Relaxed structures from a DFT study of an N vacancy in a stack of monoclinic HfO2(010) between TiN(001) electrodes with 3.7 more O per nm²

They can include metastable forms and reference structures, such as a clean host or a free molecule. Learned potentials proposed many of the starting structures, and made any amorphous part.

A periodic cell (Hf56N59O120Ti60), relaxed in r2SCAN:
295
Lattice="10.59 0 0 3.6134 10.0883 0 -0.6001 1.0899 30.2853" pbc="T T T"
Ti 6.734 0.84 0.004
Ti 4.935 3.274 0.01
N 8.743 0.36 0.057
N 4.657 1.222 0.106
N 11.131 2.069 0.093
N 7.005 2.905 0.075
N 2.911 3.766 0.061
N 9.375 4.554 0.125
N 11.779 6.226 0.083
N 7.641 7.109 0.088
N 3.506 7.983 0.071
N 10 8.755 0.133
N 5.895 9.671 0.1
N 5.283 5.455 0.16
N 6.711 0.803 2.13
N 2.592 1.654 2.121
N 9.064 2.476 2.132
Ti 7.015 2.909 2.119
N 4.961 3.324 2.131
N 11.438 4.157 2.125
N 7.322 5.002 2.147
N 3.22 5.854 2.12
N 9.691 6.668 2.12
N 5.587 7.549 2.108
N 12.051 8.358 2.111
N 7.955 9.213 2.146
N 3.831 10.064 2.111
Ti 8.757 0.383 2.162
Ti 4.68 1.232 2.19
Ti 11.103 2.075 2.151
Ti 2.91 3.749 2.163
Ti 9.357 4.545 2.189
Ti 5.286 5.425 2.194
Ti 11.747 6.239 2.185
Ti 7.633 7.091 2.183
Ti 3.522 7.972 2.179
Ti 10.002 8.8 2.181
Ti 5.899 9.657 2.179
Ti 5.579 7.54 4.24
Ti 12.057 8.376 4.248
N 8.766 0.369 4.275
Ti 6.704 0.736 4.279
N 4.648 1.227 4.279
Ti 2.596 1.645 4.276
N 11.128 2.06 4.279
Ti 9.123 2.458 4.277
Ti 4.905 3.338 4.254
N 2.897 3.755 4.268
Ti 11.432 4.168 4.301
N 9.376 4.575 4.277
Ti 7.324 5.063 4.296
N 5.261 5.443 4.276
Ti 3.222 5.86 4.271
N 11.752 6.269 4.268
Ti 9.687 6.66 4.261
N 7.634 7.116 4.268
N 3.524 7.956 4.267
N 10.004 8.774 4.282
Ti 7.949 9.228 4.294
N 5.887 9.632 4.269
Ti 3.827 10.057 4.291
Ti 8.75 0.378 6.389
N 6.703 0.796 6.429
Ti 4.665 1.258 6.367
N 2.586 1.651 6.437
Ti 11.108 2.083 6.408
N 9.067 2.475 6.436
N 4.958 3.326 6.406
Ti 2.929 3.753 6.37
N 11.437 4.177 6.428
Ti 9.346 4.554 6.359
N 7.316 4.983 6.424
Ti 5.276 5.414 6.354
N 3.211 5.862 6.42
Ti 11.735 6.284 6.352
N 9.681 6.678 6.414
Ti 7.62 7.075 6.354
N 5.584 7.531 6.392
Ti 3.524 7.966 6.355
N 12.049 8.373 6.418
Ti 10.008 8.805 6.381
N 7.952 9.215 6.428
Ti 5.904 9.631 6.36
N 3.836 10.064 6.432
Ti 7.007 2.881 6.454
N 8.762 0.358 8.433
N 2.905 3.782 8.422
N 5.259 5.437 8.444
N 11.718 6.314 8.447
N 7.619 7.096 8.385
N 3.529 7.976 8.411
N 5.897 9.639 8.447
N 4.631 1.222 8.455
N 7.004 2.858 8.511
N 9.392 4.564 8.46
N 9.993 8.758 8.485
Ti 6.729 0.822 8.569
Ti 2.559 1.612 8.574
N 0.554 2.093 8.574
Ti 9.13 2.495 8.601
Ti 11.48 4.264 8.56
Ti 7.291 4.919 8.564
Ti 3.251 5.939 8.587
Ti 9.622 6.635 8.571
Ti 5.684 7.511 8.644
Ti 7.96 9.254 8.571
Ti 3.813 9.977 8.586
Ti 4.863 3.333 8.653
Ti 11.97 8.342 8.721
O 5.795 7.581 10.442
O 4.831 3.279 10.465
O 11.776 4.332 10.508
O 7.298 4.561 10.487
O 3.214 6.365 10.457
O 9.258 6.658 10.453
O 8.152 9.315 10.513
O 3.598 9.845 10.537
O 6.974 0.841 10.579
O 2.348 1.552 10.61
O 9.272 2.269 10.581
O 11.739 8.534 10.607
Hf 0.63 2.522 11.254
Hf 6.476 2.727 11.369
Hf 9.785 8.374 11.436
Hf 4.22 8.039 11.499
Hf 12.414 10.442 11.639
Hf 7.125 10.513 11.898
Hf 2.571 5.216 11.991
Hf 8.095 5.625 11.975
O 5.136 1.493 12.495
O 10.375 1.419 12.71
O 4.144 6.509 12.783
O 9.583 6.806 12.825
O 5.633 9.143 12.751
O 1.17 3.865 12.95
O 10.987 9.254 12.933
O 7.72 1.688 13.005
O 6.552 4.079 12.951
O 9.121 4.267 13.012
O 2.966 9.045 12.964
O 8.344 9.152 13.048
O 3.779 4.066 13.103
O 12.189 6.473 13.191
O 6.868 6.596 13.188
O 2.51 1.446 13.353
Hf 5.257 5.368 14.001
Hf 10.579 5.417 14.011
Hf 4.439 10.418 14.031
Hf 9.728 10.521 14.007
Hf 7.921 3.22 14.44
Hf 12.333 8.198 14.445
Hf 2.589 3.132 14.511
Hf 7.061 8.192 14.454
O 6.216 2.123 15.13
O 0.901 2.03 15.222
O 5.382 7.107 15.171
O 10.707 7.109 15.218
O 9.342 4.532 15.527
O 3.185 9.549 15.498
O 5.854 9.559 15.534
O 8.506 9.605 15.522
O 11.14 9.605 15.534
O 1.379 4.541 15.556
O 4.055 4.529 15.565
O 6.703 4.557 15.567
O 3.57 2.066 15.93
O 8.834 2.064 15.86
O 2.723 7.099 15.862
O 8.022 7.125 15.867
Hf 5.268 3.149 16.62
Hf 10.542 3.138 16.606
Hf 4.415 8.164 16.593
Hf 9.718 8.204 16.595
Hf 2.66 5.408 17.04
Hf 7.959 5.421 17.049
Hf 7.123 10.444 17.042
Hf 12.405 10.46 17.038
O 5.224 1.424 17.739
O 10.485 1.43 17.748
O 4.359 6.474 17.75
O 9.655 6.486 17.744
O 1.226 4.02 18.083
O 6.524 4.03 18.096
O 3.03 9.062 18.144
O 5.68 9.064 18.07
O 10.98 9.076 18.073
O 3.876 4.017 18.167
O 9.162 4.027 18.159
O 8.332 9.06 18.155
O 2.568 1.421 18.507
O 7.859 1.438 18.502
O 1.718 6.474 18.497
O 7.01 6.48 18.496
Hf 5.298 5.409 19.199
Hf 10.594 5.412 19.19
Hf 4.46 10.449 19.184
Hf 9.762 10.456 19.198
Hf 2.596 3.144 19.626
Hf 7.893 3.156 19.636
Hf 7.054 8.198 19.622
Hf 12.351 8.192 19.624
O 0.886 2.075 20.329
O 6.18 2.084 20.337
O 5.346 7.122 20.331
O 10.635 7.127 20.324
O 1.374 4.526 20.748
O 4.027 4.54 20.674
O 9.325 4.543 20.677
O 3.19 9.581 20.663
O 5.83 9.575 20.734
O 8.48 9.59 20.666
O 11.13 9.579 20.74
O 6.672 4.535 20.763
O 3.529 2.087 21.09
O 8.85 2.086 21.071
O 2.701 7.118 21.07
O 7.997 7.129 21.072
Hf 10.539 3.143 21.779
Hf 5.231 3.157 21.788
Hf 4.393 8.188 21.768
Hf 9.695 8.192 21.777
Hf 2.634 5.403 22.216
Hf 7.939 5.44 22.224
Hf 7.084 10.454 22.211
Hf 12.394 10.474 22.215
O -0.111 1.456 22.971
O 5.144 1.482 22.97
O 4.321 6.49 22.957
O 9.624 6.508 22.967
O 1.211 3.996 23.29
O 3.84 4.01 23.297
O 6.49 4.032 23.311
O 9.168 4.057 23.32
O 5.649 9.049 23.254
O 3.003 9.074 23.285
O 8.302 9.079 23.262
O 10.965 9.069 23.264
O 7.808 1.503 23.589
O 1.638 6.489 23.592
O 6.961 6.494 23.639
O 2.505 1.401 23.68
Hf 9.776 10.462 24.319
Hf 5.281 5.419 24.366
Hf 10.603 5.4 24.379
Hf 4.429 10.385 24.375
Hf 2.618 3.093 24.801
Hf 7.931 3.206 24.794
Hf 7.104 8.219 24.814
Hf 12.381 8.167 24.799
O 5.491 7.005 25.639
O 10.777 7.099 25.641
O 6.419 1.938 25.696
O 8.586 9.524 25.731
O 1.056 1.812 25.824
O 3.999 4.457 25.768
O 3.252 9.32 25.795
O 11.205 9.678 25.835
O 1.355 4.338 25.894
O 9.364 4.568 25.858
O 5.818 9.507 25.857
O 9.043 2.091 26.036
O 2.794 6.793 25.984
O 8.216 7.074 26.024
O 6.692 4.446 26.054
O 3.658 2.022 26.285
Hf 9.78 8.349 26.826
Hf 4.267 7.983 26.856
Hf 5.223 3.139 26.952
Hf 10.494 3.151 27.193
Hf 7.939 1.049 27.39
Hf 2.548 5.253 27.38
Hf 8.112 5.576 27.362
Hf 5.934 10.886 27.384
O 9.879 1.267 28.243
O 11.191 5.061 28.215
O 6.334 2.014 28.276
O 1.713 2.6 28.26
O 8.716 3.769 28.267
O 4.147 4.285 28.307
O 5.022 9.114 28.336
O 11.084 9.359 28.298
O 6.513 6.051 28.367
O 3.063 6.974 28.366
O 9.111 7.241 28.367
O 7.523 10.35 28.382
Ti 10.938 5.267 30.106
Ti 3.145 11.132 30.14
Ti 6.617 6.113 30.191
Ti 5.022 8.719 30.245
Ti 11.398 9.376 30.236
Ti 7.455 10.287 30.185
Ti 1.957 2.683 30.254
Ti 8.496 3.642 30.274
Ti 2.679 7.003 30.254
Ti 9.053 7.676 30.262
